Relaxed structures from a DFT study of the reaction Si-O + HF → Si-F + H-O of one molecule with one Si-O bond in amorphous SiOₓ with x = 1.5 (modelled as Si44O66)

They can include metastable forms, forms that only their symmetry keeps from distorting, and reference structures, such as a clean host or a free molecule. Many lattices were held, and may come from another functional. Learned potentials proposed many of the starting structures, and made any amorphous part.

A cell of the film after the reaction (1 F, 1 H, 66 O and 44 Si atoms), relaxed in r2SCAN+rVV10:
112
Lattice="12.1691 0.0529 -0.1121 0.053 12.0625 -0.1557 -0.1116 -0.1557 11.8774" pbc="T T T"
O 2.407 6.13 -0.007
O 0.823 0.741 0.203
O 2.953 11.249 0.297
Si 2.039 7.575 0.631
O 0.436 7.781 0.624
O 5.555 7.228 0.728
O 8.481 10.883 0.688
O 3.219 1.731 0.903
Si 11.433 6.768 0.91
Si 2.181 0.502 1.094
O 6.978 1.06 1.261
O 7.915 5.019 1.392
O 0.011 5.42 1.703
Si 7.922 11.946 1.763
O 10.443 7.512 1.95
O 2.594 7.655 2.156
Si 5.614 7.064 2.355
O 9.154 0.56 2.622
O 1.849 0.351 2.682
Si 7.637 5.914 2.721
O 6.951 11.082 2.72
O 2.521 5.128 2.824
O 5.878 8.589 2.948
Si 0.879 5.136 3.048
Si 3.415 6.519 3.014
O 8.514 8.983 2.998
Si 9.29 7.543 3.106
H 4.796 3.361 3.158
O 11.088 2.298 3.331
Si 7.069 9.608 3.381
O 5.554 3.789 3.581
Si 9.96 1.222 3.838
F 7.777 4.958 4.008
O 0.628 6.445 3.982
Si 0.038 3.244 4.128
Si 1.665 0.76 4.266
O 1.4 2.376 4.37
O 3.462 6.85 4.604
O 10.699 0.033 4.674
O 8.876 1.967 4.762
O 7.025 9.855 4.968
O 3 0.4 5.123
Si 5.531 3.663 5.218
Si 10.212 7.291 5.271
O 0.94 8.78 5.267
Si 12.166 11.999 5.343
O 11.571 3.81 5.422
Si 0.359 7.251 5.355
O 4.442 2.503 5.52
O 5.518 0.003 5.622
O 5.082 5.094 5.837
O 9.807 5.784 5.771
O 6.895 3.187 5.934
Si 4.265 0.965 5.959
Si 4.237 6.477 5.992
Si 6.367 10.785 6.127
Si 8.308 2.457 6.187
O 5.249 7.701 6.339
O 9.54 8.42 6.252
Si 10.516 4.504 6.447
Si 0.657 9.938 6.386
O 1.122 6.484 6.57
O 11.916 0.865 6.859
O 9.356 3.474 6.867
O 8.188 1.205 7.202
O 2.024 10.212 7.225
Si 5.2 9.095 7.256
O 11.709 9.459 7.348
O 9.437 10.832 7.327
Si 2.465 6.471 7.512
Si 10.092 9.344 7.482
Si 8.041 11.709 7.481
O 4.105 0.935 7.583
O 11.331 4.978 7.753
O 3.099 3.299 8.234
Si 3.067 9.395 8.183
O 2.488 7.867 8.401
Si 0.168 1.141 8.497
O 1.762 1.023 8.635
Si 3.199 1.734 8.661
O 11.857 2.674 8.773
Si 2.337 4.616 8.928
Si 0.028 4.197 9.032
O 7.817 8.016 9.102
Si 6.35 8.714 9.219
Si 9.394 8.275 9.422
O 11.706 0.204 9.494
O 3.14 10.158 9.628
O 10.099 6.856 9.717
Si 7.528 11.481 9.754
O 6.519 10.173 9.936
O 5.425 7.705 10.089
O 3.748 1.621 10.172
O 11.662 4.821 10.332
O 6.68 0.704 10.508
O 9.541 9.168 10.782
O 0.767 10.292 10.795
Si 12.07 11.712 10.831
O 6.649 5.472 10.921
Si 10.424 5.734 10.85
O 9.152 4.748 11.026
Si 3.401 5.179 10.962
Si 2.354 10.03 11.042
Si 5.36 6.452 11.107
Si 9.217 10.717 11.189
O 7.285 2.985 11.545
O 10.631 11.455 11.497
O 2.614 8.551 11.603
Si 4.117 2.192 11.654
O 3.877 3.799 11.722
Si 7.708 4.523 11.692
Si 6.389 1.66 11.788

A cell of the film with the gas or its products, at a minimum along the reaction's path (1 F, 1 H, 66 O and 44 Si atoms), relaxed in r2SCAN+rVV10:
112
Lattice="12.1691 0.0529 -0.1121 0.053 12.0625 -0.1557 -0.1116 -0.1557 11.8774" pbc="T T T"
Si 7.705 4.614 -0.098
O 2.276 6.091 0.06
O 0.767 0.7 0.152
O 2.855 11.153 0.298
O 3.166 1.663 0.671
O 5.538 7.351 0.737
Si 1.878 7.543 0.678
O 0.267 7.731 0.756
O 8.705 10.968 0.802
Si 2.141 0.472 1.013
Si 11.302 6.644 0.983
O 6.895 0.949 1.225
O 7.719 4.88 1.497
O 12.133 5.367 1.587
Si 7.896 11.931 1.812
O 10.201 7.154 2.053
O 2.483 7.679 2.179
Si 5.499 7.068 2.353
O 1.867 0.421 2.613
O 6.947 10.93 2.649
O 8.947 0.678 2.818
O 2.434 5.141 2.864
Si 7.303 5.634 2.889
Si 3.314 6.535 3.018
O 8.339 8.679 3.009
Si 0.798 5.131 3.077
O 5.721 8.551 3.057
Si 9.089 7.237 3.255
O 10.9 2.441 3.43
Si 6.999 9.497 3.398
O 0.513 6.488 3.938
Si 9.88 1.28 3.971
O 6.84 4.466 3.96
Si 12.114 3.347 4.074
Si 1.757 0.841 4.197
O 1.289 2.398 4.323
O 10.785 0.075 4.596
O 3.431 6.866 4.605
O 3.204 0.751 4.925
O 5.047 2.641 4.949
O 7.052 9.854 4.969
O 8.879 1.909 5.065
Si 6.022 3.921 5.263
O 0.825 8.776 5.259
Si 0.281 7.234 5.352
Si 10.122 7.183 5.367
Si 0.081 11.973 5.386
O 5.635 0.062 5.499
O 11.612 3.853 5.533
Si 4.554 1.259 5.658
O 5.119 5.155 5.802
O 9.717 5.677 5.898
Si 4.24 6.513 5.983
Si 6.389 10.84 6.083
O 7.07 3.336 6.347
O 5.209 7.783 6.308
O 9.495 8.339 6.351
Si 0.608 9.954 6.367
Si 8.407 2.449 6.513
O 1.129 6.478 6.511
Si 10.566 4.491 6.596
O 11.989 0.949 6.743
O 9.566 3.363 7.148
Si 5.178 9.164 7.237
O 1.995 10.257 7.171
O 4.37 1.446 7.274
O 11.682 9.475 7.354
O 9.4 10.785 7.385
O 8.202 1.192 7.5
Si 2.446 6.528 7.485
Si 10.076 9.308 7.532
Si 8.006 11.657 7.563
O 11.397 5.085 7.837
F 7.205 5.676 7.972
O 3.096 3.54 8.141
Si 3.028 9.454 8.152
O 1.993 1.119 8.264
Si 0.387 1.216 8.334
O 2.431 7.94 8.332
Si 3.352 1.968 8.419
H 7.518 6.455 8.411
O 12.085 2.724 8.704
Si 2.338 4.77 8.967
Si 0.074 4.256 9.103
O 7.778 7.996 9.128
Si 6.278 8.687 9.232
O 12.012 0.232 9.326
Si 9.374 8.258 9.487
O 3.068 10.147 9.632
O 10.01 6.807 9.785
Si 7.424 11.388 9.81
O 3.841 1.782 9.952
O 5.368 7.617 10.035
O 6.42 10.088 10.05
O 11.542 4.712 10.387
O 6.59 0.648 10.48
Si 12.083 11.729 10.68
O 9.492 9.164 10.835
O 0.67 10.239 10.753
Si 10.333 5.663 10.907
Si 3.332 5.216 11.035
O 6.536 5.425 11.029
Si 2.25 9.963 11.024
O 9.038 4.731 11.138
Si 5.289 6.462 11.17
Si 9.183 10.735 11.184
O 10.563 11.573 11.155
Si 4.091 2.206 11.517
O 7.244 2.909 11.552
O 2.435 8.468 11.569
O 3.822 3.8 11.707
Si 6.322 1.6 11.769

A cell of the film after the reaction (1 F, 1 H, 66 O and 44 Si atoms), relaxed in r2SCAN+rVV10:
112
Lattice="12.1691 0.0529 -0.1121 0.053 12.0625 -0.1557 -0.1116 -0.1557 11.8774" pbc="T T T"
O 2.291 6.067 0.065
O 0.887 0.794 0.177
O 2.9 11.137 0.325
O 5.554 7.328 0.628
O 3.313 1.627 0.74
Si 1.863 7.505 0.691
O 8.721 10.961 0.714
O 0.254 7.648 0.807
Si 11.314 6.541 1.041
Si 2.235 0.475 1.052
O 6.926 0.953 1.227
O 7.723 4.83 1.413
O 12.152 5.273 1.643
Si 7.94 11.909 1.762
O 10.199 7.074 2.086
Si 5.509 7.048 2.243
O 2.486 7.655 2.183
O 1.932 0.383 2.647
O 7.029 10.896 2.626
O 9.009 0.659 2.74
Si 7.281 5.593 2.798
O 2.465 5.108 2.877
O 5.744 8.527 2.95
Si 3.34 6.51 2.989
Si 0.836 5.081 3.125
O 8.359 8.629 3.094
Si 9.067 7.154 3.266
O 10.916 2.458 3.4
Si 7.002 9.465 3.377
Si 9.88 1.301 3.915
O 6.77 4.464 3.897
O 0.517 6.45 3.951
Si 12.139 3.3 4.106
Si 1.762 0.76 4.236
O 1.278 2.31 4.363
O 10.753 0.11 4.595
O 3.461 6.84 4.574
O 3.196 0.725 4.998
O 8.838 1.957 4.956
O 4.977 2.714 4.985
O 6.913 9.818 4.951
Si 6.008 3.957 5.249
O 0.721 8.696 5.337
O 5.671 0.146 5.419
Si 10.065 7.027 5.389
Si 0.225 7.139 5.383
Si 0.023 11.9 5.393
O 11.633 3.757 5.58
Si 4.553 1.293 5.668
O 5.207 5.242 5.856
O 9.673 5.508 5.898
Si 4.214 6.539 5.985
Si 6.262 10.857 6.027
O 7.084 3.365 6.312
O 5.097 7.868 6.329
Si 8.379 2.394 6.44
O 9.36 8.115 6.39
Si 0.363 9.867 6.417
O 1.096 6.364 6.511
Si 10.558 4.364 6.627
O 12.005 0.864 6.765
O 9.559 3.222 7.157
Si 4.865 9.322 7.161
O 8.141 1.089 7.347
O 4.437 1.439 7.296
H 7.222 7.785 7.252
O 1.673 10.271 7.297
O 9.225 10.6 7.331
O 11.457 9.317 7.373
Si 2.406 6.49 7.487
Si 7.908 11.577 7.515
Si 9.848 9.115 7.593
O 11.342 4.99 7.882
O 2.054 1.074 8.225
O 3.123 3.514 8.151
O 7.393 8.079 8.158
Si 2.789 9.468 8.158
Si 0.448 1.143 8.331
O 2.312 7.91 8.317
Si 3.391 1.943 8.43
O -0.031 2.602 8.791
Si 2.333 4.732 8.969
Si 6.109 8.705 9.002
Si 0.079 4.177 9.118
O -0.059 0.138 9.477
O 2.924 10.128 9.645
Si 9.57 8.214 9.762
Si 7.492 11.313 9.773
O 10.432 6.85 9.872
O 5.401 7.544 9.887
O 3.854 1.753 9.972
O 6.609 9.925 9.956
O 11.566 4.549 10.435
O 6.6 0.515 10.517
F 8.182 7.746 10.46
O 10.007 9.387 10.808
O 6.476 5.306 10.944
Si 10.427 5.596 10.934
O 0.606 10.289 10.941
Si -0.048 11.777 10.877
O 9.018 4.81 11.013
Si 3.335 5.196 11.02
Si 5.304 6.433 11.061
Si 2.19 9.963 11.087
Si 9.337 10.837 11.147
O 10.585 11.875 11.241
Si 4.156 2.2 11.525
O 7.352 2.846 11.457
O 2.379 8.454 11.586
Si 6.387 1.567 11.737
O 3.837 3.785 11.702
Si 7.609 4.424 11.685

A cell of the film with the gas or its products, at a minimum along the reaction's path (1 F, 1 H, 66 O and 44 Si atoms), relaxed in r2SCAN+rVV10:
112
Lattice="11.9118 0.0779 0.0449 0.0777 11.8658 0.1888 0.0449 0.1892 12.0088" pbc="T T T"
O 3.426 1.717 0.142
Si 9.928 3.302 0.245
O 10.34 9.329 0.208
O 1.688 11.586 0.229
O 6.185 8.885 0.275
O 6.039 1.284 0.416
O 8.812 4.438 0.645
O 2.863 5.189 0.649
O 1.671 7.526 0.729
O 4.955 3.647 0.888
Si 7.238 9.938 1.025
Si 8.554 5.974 1.102
O 9.929 6.873 1.189
Si 6.32 0.101 1.508
Si 10.557 8.363 1.531
Si 1.879 10.689 1.582
Si 3.846 4.49 1.715
Si 0.982 8.516 1.817
O 3.504 10.476 1.769
O 0.63 2.789 1.951
Si 10.927 2.674 2.196
O 7.807 6.044 2.546
O 7.421 0.659 2.606
O 4.627 5.571 2.62
O 2.994 3.605 2.76
O 9.723 9.008 2.789
Si 4.51 11.262 2.802
O 10.684 1.234 2.926
O 1.377 11.559 2.876
Si 8.097 9.197 3.107
O 3.689 0.716 3.205
Si 1.633 2.894 3.244
O 10.443 3.869 3.217
O 1.55 8.169 3.319
Si 2.122 0.68 3.735
Si 7.5 7.064 3.791
Si 7.934 0.115 4.072
O 4.787 10.246 4.06
Si 4.692 5.964 4.19
O 5.967 6.953 4.305
O 7.876 10.348 4.263
Si 10.13 0.779 4.409
O 0.875 3.79 4.396
Si 11.201 4.235 4.626
O 3.302 6.658 4.631
Si 2.399 8.005 4.701
O 11.024 5.826 4.835
O 8.471 6.633 5.027
O 7.014 0.831 5.232
O 4.929 4.71 5.167
Si 3.87 9.736 5.327
O 11.152 11.48 5.262
O 8.397 3.067 5.75
Si 9.941 6.704 5.652
O 10.537 8.217 5.694
Si 10.001 2.663 5.823
O 3.784 2.487 5.939
O 1.298 7.889 5.907
Si 2.362 11.483 5.996
Si 7.019 2.247 6.078
Si 5.067 3.474 6.184
O 4.949 9.171 6.428
Si 0.148 10.895 6.495
Si 11.86 8.651 6.56
Si 3.036 1.451 6.955
O 9.895 6.152 7.181
O 10.414 2.243 7.345
O 6.976 1.928 7.671
O 1.812 2.28 7.654
O 5.063 3.946 7.756
O 11.486 11.665 7.912
Si 5.329 9.118 7.997
O 4.135 1.068 8.105
O 11.61 7.966 8.062
O 8.834 0.259 8.168
Si 10.345 0.893 8.246
O 6.928 9.314 8.294
Si 10.32 7.023 8.481
O 4.839 7.714 8.636
O 4.508 10.315 8.701
Si 7.512 0.972 8.834
F 1.694 9.335 8.839
O 9.084 7.943 8.896
H 0.989 8.699 8.858
Si 1.746 2.96 9.124
O 0.481 3.953 9.21
Si 4.644 4.01 9.315
Si 4.741 11.782 9.304
O 3.035 3.897 9.401
Si 7.951 8.91 9.522
O 6.344 11.935 9.534
O 10.721 6.041 9.676
O 10.637 1.367 9.768
O 5.125 5.427 9.896
O 8.058 1.792 10.122
Si 4.846 7.004 10.109
O 1.71 1.753 10.203
O 8.767 10.18 10.184
Si 11.855 5.107 10.339
O 5.233 2.889 10.362
O 3.861 11.883 10.647
O 1.11 5.985 10.841
O 3.406 7.224 10.813
Si 9.476 1.606 10.908
Si 2.627 0.884 11.205
Si 6.688 7.893 11.223
O 11.201 4.285 11.543
Si 9.155 10.493 11.748
Si 2.286 6.571 11.77
Si 4.964 2.534 11.938
O 9.554 12.068 11.947
O 7.615 6.799 11.996

A cell of the film with the gas or its products, at a minimum along the reaction's path (1 F, 1 H, 66 O and 44 Si atoms), relaxed in r2SCAN+rVV10:
112
Lattice="11.9118 0.0779 0.0449 0.0777 11.8658 0.1888 0.0449 0.1892 12.0088" pbc="T T T"
O 3.403 1.705 0.16
O 10.32 9.318 0.236
O 1.665 11.565 0.237
Si 9.886 3.289 0.268
O 6.15 8.888 0.29
O 6.016 1.27 0.428
O 2.888 5.21 0.645
O 8.775 4.431 0.667
O 1.657 7.52 0.756
O 4.938 3.631 0.917
Si 7.216 9.928 1.045
Si 8.522 5.967 1.131
O 9.897 6.864 1.213
Si 6.302 0.092 1.526
Si 10.534 8.35 1.558
Si 1.852 10.677 1.598
Si 3.835 4.497 1.731
Si 0.96 8.502 1.847
O 3.479 10.468 1.785
O 0.59 2.795 1.962
Si 10.889 2.668 2.222
O 7.398 0.657 2.625
O 4.621 5.564 2.649
O 7.784 6.033 2.579
O 2.954 3.626 2.763
O 9.698 9.002 2.812
Si 4.486 11.26 2.812
O 1.351 11.566 2.877
O 10.665 1.229 2.961
Si 8.073 9.19 3.128
O 3.667 0.721 3.201
Si 1.6 2.902 3.248
O 10.407 3.864 3.242
O 1.528 8.163 3.352
Si 2.099 0.691 3.728
Si 7.485 7.061 3.82
O 4.764 10.252 4.077
Si 4.677 5.962 4.218
O 5.954 6.947 4.344
O 7.847 10.344 4.28
Si 7.988 11.976 4.28
Si 10.107 0.767 4.443
O 0.843 3.781 4.412
Si 11.171 4.231 4.649
O 3.289 6.66 4.654
Si 2.378 8.002 4.736
O 11.005 5.821 4.86
O 8.467 6.655 5.051
O 6.982 0.823 5.25
O 4.906 4.707 5.196
Si 3.839 9.749 5.339
O 11.112 11.455 5.293
Si 9.938 6.714 5.686
O 10.555 8.215 5.728
O 8.369 3.056 5.772
Si 9.976 2.658 5.851
O 3.763 2.482 5.959
O 1.304 7.892 5.959
Si 2.317 11.492 5.982
Si 6.992 2.237 6.099
Si 5.046 3.468 6.208
O 4.924 9.212 6.46
Si 0.121 10.879 6.526
Si 11.864 8.634 6.646
Si 3.003 1.44 6.958
O 9.862 6.141 7.206
O 10.378 2.252 7.379
O 6.945 1.907 7.691
O 1.794 2.272 7.677
O 5.04 3.933 7.783
O 11.478 11.685 7.932
Si 5.326 9.1 8.014
O 4.108 1.021 8.097
O 11.578 7.939 8.104
O 8.817 0.244 8.178
Si 10.325 0.894 8.268
O 6.906 9.327 8.329
Si 10.302 7.011 8.509
O 4.821 7.7 8.644
F 1.907 9.7 8.638
Si 7.492 0.945 8.843
H 2.839 9.855 8.778
O 4.446 10.264 8.773
O 9.043 7.915 8.924
Si 1.718 2.956 9.143
O 0.455 3.947 9.23
Si 4.616 4.001 9.34
Si 4.719 11.775 9.325
O 3.009 3.887 9.425
O 6.32 11.891 9.524
Si 7.936 8.897 9.554
O 10.675 6.017 9.708
O 10.601 1.362 9.795
O 5.092 5.42 9.924
O 8.017 1.75 10.147
Si 4.814 6.997 10.128
O 1.682 1.746 10.222
O 8.747 10.171 10.209
O 5.206 2.879 10.383
Si 11.819 5.094 10.364
O 3.828 11.874 10.657
O 3.36 7.241 10.799
Si 9.439 1.59 10.935
O 1.078 5.954 10.887
Si 2.596 0.879 11.225
Si 6.657 7.889 11.249
O 11.165 4.253 11.559
Si 2.26 6.573 11.778
Si 9.137 10.479 11.774
Si 4.941 2.524 11.961
O 7.573 6.796 12.035
O 9.532 12.055 11.977

A cell of the film with the gas or its products, at a minimum along the reaction's path (1 F, 1 H, 66 O and 44 Si atoms), relaxed in r2SCAN+rVV10:
112
Lattice="11.9118 0.0779 0.0449 0.0777 11.8658 0.1888 0.0449 0.1892 12.0088" pbc="T T T"
O 3.638 1.525 0.043
Si 9.882 3.144 0.172
O 7.509 6.489 0.164
O 6.325 8.898 0.28
O 1.619 11.687 0.413
O 6.247 1.295 0.466
O 8.797 4.294 0.66
O 2.986 5.167 0.725
O 1.846 7.528 0.831
O 5.019 3.559 0.908
Si 7.411 9.949 1
Si 8.588 5.826 1.183
O 9.976 6.713 1.195
Si 6.47 0.081 1.532
Si 10.631 8.198 1.517
Si 1.898 10.672 1.668
Si 3.96 4.426 1.762
O 3.538 10.453 1.763
O 0.713 2.72 1.876
Si 1.041 8.467 1.882
Si 11.001 2.613 2.113
O 7.53 0.631 2.671
O 4.762 5.475 2.686
O 7.943 5.934 2.677
O 3.076 3.536 2.771
O 9.823 8.902 2.762
Si 4.598 11.231 2.754
O 10.787 1.236 2.963
O 10.518 3.894 3.035
O 1.453 11.473 3.021
O 3.78 0.701 3.134
Si 8.212 9.187 3.101
Si 1.681 2.862 3.199
O 1.584 8.153 3.402
Si 2.244 0.673 3.753
Si 7.608 7.058 3.829
O 4.917 10.225 4.023
Si 8.07 0.12 4.142
Si 4.804 5.939 4.237
O 0.904 3.82 4.281
O 6.071 6.942 4.336
O 8.045 10.339 4.277
Si 11.234 4.321 4.446
Si 10.257 0.839 4.477
O 11.079 5.926 4.602
O 3.407 6.654 4.636
Si 2.503 8.003 4.741
O 8.593 6.765 5.098
O 7.172 0.914 5.266
O 5.044 4.718 5.251
Si 4.02 9.717 5.306
O 11.326 11.598 5.368
Si 10.122 6.786 5.588
O 10.741 8.287 5.677
Si 10.183 2.796 5.813
O 3.96 2.48 6.031
O 8.577 3.07 6.047
O 1.466 7.936 6.01
Si 2.59 11.498 5.986
Si 7.176 2.24 6.249
Si 5.231 3.487 6.269
O 5.05 9.091 6.435
Si 0.404 10.963 6.511
Si 0.098 8.633 6.591
Si 3.149 1.465 7.009
O 10.203 6.136 7.08
O 11.01 2.543 7.221
F 9.549 0.549 7.532
O 1.964 2.321 7.74
O 7.016 1.93 7.845
O 5.181 3.992 7.829
O 7.458 11.397 7.882
O 0.139 11.808 7.911
Si 5.319 8.97 8.024
H 7.402 10.444 8.034
Si 10.906 1.185 8.088
O 11.678 8.061 8.108
O 4.15 0.992 8.201
Si 10.483 6.995 8.433
O 6.917 8.998 8.409
O 4.754 7.602 8.661
O 4.545 10.206 8.709
Si 7.183 0.654 8.825
O 9.114 7.74 8.814
Si 1.894 3.003 9.21
O 0.677 4.046 9.236
Si 4.817 4.002 9.396
Si 4.557 11.649 9.411
O 3.216 3.861 9.547
Si 8.041 8.646 9.587
O 10.797 1.515 9.65
O 10.851 6.042 9.654
O 8.238 1.137 9.943
O 5.278 5.415 10.007
O 6.025 12.009 9.968
O 8.843 9.992 10.12
Si 4.854 6.962 10.169
O 1.708 1.839 10.326
O 5.464 2.887 10.399
Si 11.899 5.075 10.386
O 3.44 11.604 10.561
Si 9.592 1.39 10.762
O 3.378 7.117 10.806
O 1.055 5.904 11.123
Si 2.568 0.839 11.256
Si 6.731 7.798 11.326
O 11.1 4.14 11.404
Si 9.327 10.351 11.663
O 9.953 11.858 11.768
Si 5.125 2.462 11.937
Si 2.332 6.516 11.874
O 10.462 9.28 12.152

A cell of the film after the reaction (1 F, 1 H, 66 O and 44 Si atoms), relaxed in r2SCAN+rVV10:
112
Lattice="11.9118 0.0779 0.0449 0.0777 11.8658 0.1888 0.0449 0.1892 12.0088" pbc="T T T"
Si 9.911 3.18 0.169
O 6.321 8.926 0.271
O 1.595 11.694 0.398
O 6.254 1.334 0.494
O 8.818 4.334 0.615
O 2.944 5.196 0.743
O 1.807 7.557 0.764
O 4.956 3.554 0.873
Si 7.407 9.967 1.002
Si 8.589 5.866 1.132
O 9.985 6.737 1.181
Si 6.448 0.098 1.541
Si 10.632 8.219 1.515
Si 3.929 4.431 1.75
O 3.511 10.455 1.74
Si 1.872 10.677 1.651
O 0.7 2.729 1.893
Si 1.038 8.47 1.859
Si 10.989 2.628 2.122
O 7.928 5.95 2.622
O 4.768 5.458 2.666
Si 4.571 11.231 2.726
O 7.433 0.652 2.752
O 3.058 3.548 2.777
O 9.818 8.91 2.764
O 10.76 1.232 2.943
O 1.428 11.478 3.004
O 3.757 0.7 3.116
O 10.506 3.891 3.067
Si 8.205 9.179 3.094
Si 1.672 2.862 3.212
O 1.624 8.125 3.355
Si 2.225 0.667 3.742
Si 7.603 7.047 3.8
O 4.902 10.232 3.996
Si 4.814 5.91 4.219
O 0.897 3.799 4.312
O 6.072 6.922 4.321
O 8.043 10.316 4.29
Si 8.132 11.957 4.351
Si 10.242 0.82 4.453
Si 11.229 4.304 4.479
O 3.418 6.619 4.63
O 11.087 5.903 4.657
Si 2.523 7.977 4.707
O 8.59 6.737 5.062
O 5.073 4.676 5.218
Si 4.018 9.708 5.283
O 7.221 0.778 5.42
O 11.294 11.569 5.353
Si 10.099 6.773 5.605
O 10.727 8.272 5.681
Si 10.159 2.762 5.809
O 3.935 2.463 6.007
O 8.548 3.035 6.023
O 1.471 7.916 5.958
Si 2.564 11.476 5.966
Si 7.164 2.201 6.283
Si 5.215 3.454 6.252
O 5.058 9.13 6.412
Si 0.381 10.928 6.49
Si 0.112 8.597 6.567
Si 3.139 1.435 6.988
O 10.136 6.15 7.106
O 10.938 2.464 7.231
H 7.811 11.324 7.408
F 9.466 0.457 7.56
O 1.958 2.28 7.736
O 5.176 3.968 7.806
O 7.038 1.924 7.887
O 11.988 11.822 7.944
Si 5.385 8.967 7.992
O 4.173 0.955 8.147
Si 10.84 1.108 8.095
O 11.747 7.998 8.079
O 7.313 11.272 8.228
O 6.97 8.844 8.297
Si 10.499 7.006 8.445
O 4.72 7.624 8.615
O 4.65 10.193 8.744
O 9.219 7.848 8.874
Si 7.113 0.723 8.968
Si 1.884 2.995 9.19
O 0.666 4.037 9.193
Si 4.812 4.017 9.376
Si 4.539 11.639 9.408
O 3.212 3.847 9.52
Si 8.057 8.746 9.523
O 10.748 1.454 9.65
O 10.84 6.021 9.65
O 5.849 0.254 9.895
O 5.271 5.438 9.959
O 8.183 1.214 10.056
Si 4.873 6.996 10.12
O 8.863 10.072 10.126
O 1.678 1.859 10.329
O 5.475 2.919 10.387
Si 11.919 5.072 10.358
O 3.34 11.58 10.475
Si 9.586 1.414 10.811
O 3.422 7.138 10.817
O 1.099 5.911 11.043
Si 2.539 0.824 11.22
Si 6.758 7.865 11.265
O 11.161 4.143 11.415
Si 9.326 10.379 11.675
Si 2.34 6.538 11.842
O 9.932 11.895 11.836
Si 5.118 2.457 11.911
O 3.704 1.656 11.99
O 7.58 6.73 12.11
O 10.471 9.318 12.162

A cell of the film with the gas or its products, at a minimum along the reaction's path (1 F, 1 H, 66 O and 44 Si atoms), relaxed in r2SCAN+rVV10:
112
Lattice="12.1691 0.0529 -0.1121 0.053 12.0625 -0.1557 -0.1116 -0.1557 11.8774" pbc="T T T"
Si 7.666 4.589 -0.104
O 2.233 6.087 0.05
O 0.711 0.695 0.189
O 2.804 11.15 0.29
O 3.124 1.653 0.685
O 5.529 7.32 0.724
Si 1.835 7.535 0.675
O 0.224 7.72 0.758
O 8.672 10.951 0.808
Si 2.098 0.464 1.03
Si 11.258 6.635 0.983
O 6.849 0.923 1.22
O 7.671 4.861 1.489
O 12.091 5.351 1.57
Si 7.849 11.907 1.812
O 10.167 7.14 2.067
O 2.446 7.662 2.174
Si 5.463 7.045 2.339
O 1.845 0.415 2.634
O 6.9 10.906 2.646
O 8.886 0.661 2.831
O 2.395 5.12 2.842
Si 7.265 5.621 2.883
Si 3.279 6.513 3.002
O 5.686 8.522 3.042
O 8.299 8.664 3.032
Si 0.76 5.111 3.056
Si 9.045 7.219 3.261
O 10.83 2.442 3.413
Si 6.947 9.477 3.402
O 0.478 6.465 3.922
Si 9.825 1.277 3.97
O 6.816 4.462 3.972
Si 12.047 3.344 4.055
Si 1.724 0.839 4.215
O 1.207 2.381 4.339
O 10.747 0.086 4.596
O 3.411 6.807 4.595
F 3.552 10.001 4.837
O 3.16 0.814 4.965
O 5.044 2.649 4.98
O 6.989 9.836 4.971
O 8.833 1.91 5.073
O 0.702 8.748 5.247
Si 6.012 3.928 5.285
Si 0.221 7.185 5.342
Si 10.067 7.154 5.384
Si 0.036 11.968 5.391
O 5.608 0.072 5.513
O 11.528 3.883 5.498
H 3.009 10.2 5.589
Si 4.534 1.268 5.681
O 5.129 5.165 5.854
O 9.617 5.677 5.971
Si 4.209 6.508 5.984
Si 6.34 10.829 6.084
O 5.177 7.77 6.323
O 9.502 8.364 6.335
O 7.069 3.377 6.385
Si 0.53 9.928 6.352
Si 8.379 2.435 6.531
O 1.1 6.455 6.493
Si 10.514 4.486 6.608
O 11.945 0.927 6.76
O 2.012 10.199 7.046
O 9.548 3.334 7.174
O 4.362 1.447 7.3
Si 5.154 9.153 7.252
O 11.668 9.49 7.405
O 9.374 10.784 7.401
O 8.148 1.177 7.507
Si 2.408 6.513 7.477
Si 10.051 9.306 7.554
Si 7.963 11.635 7.566
O 11.375 5.071 7.832
O 3.059 3.528 8.146
Si 2.991 9.428 8.148
O 1.969 1.097 8.237
Si 0.363 1.202 8.343
O 2.367 7.929 8.322
Si 3.318 1.957 8.427
O 12.07 2.714 8.708
Si 2.304 4.762 8.97
Si 0.043 4.247 9.108
O 7.755 8.042 9.151
Si 6.252 8.664 9.236
O 12.009 0.227 9.35
Si 9.336 8.248 9.494
O 2.94 10.157 9.605
O 9.983 6.8 9.79
Si 7.359 11.355 9.813
O 3.782 1.77 9.966
O 5.33 7.581 10.018
O 6.325 10.08 10.053
O 11.498 4.698 10.387
O 6.542 0.632 10.473
Si 12.024 11.735 10.708
O 9.502 9.164 10.838
O 0.586 10.231 10.804
Si 10.292 5.655 10.908
Si 3.294 5.205 11.039
O 6.489 5.377 11.001
Si 2.172 9.96 11.028
O 8.998 4.716 11.134
O 10.489 11.613 11.141
Si 5.259 6.434 11.158
Si 9.137 10.723 11.182
Si 4.047 2.194 11.529
O 7.216 2.88 11.552
O 2.385 8.464 11.562
O 3.776 3.788 11.715
Si 6.281 1.578 11.766
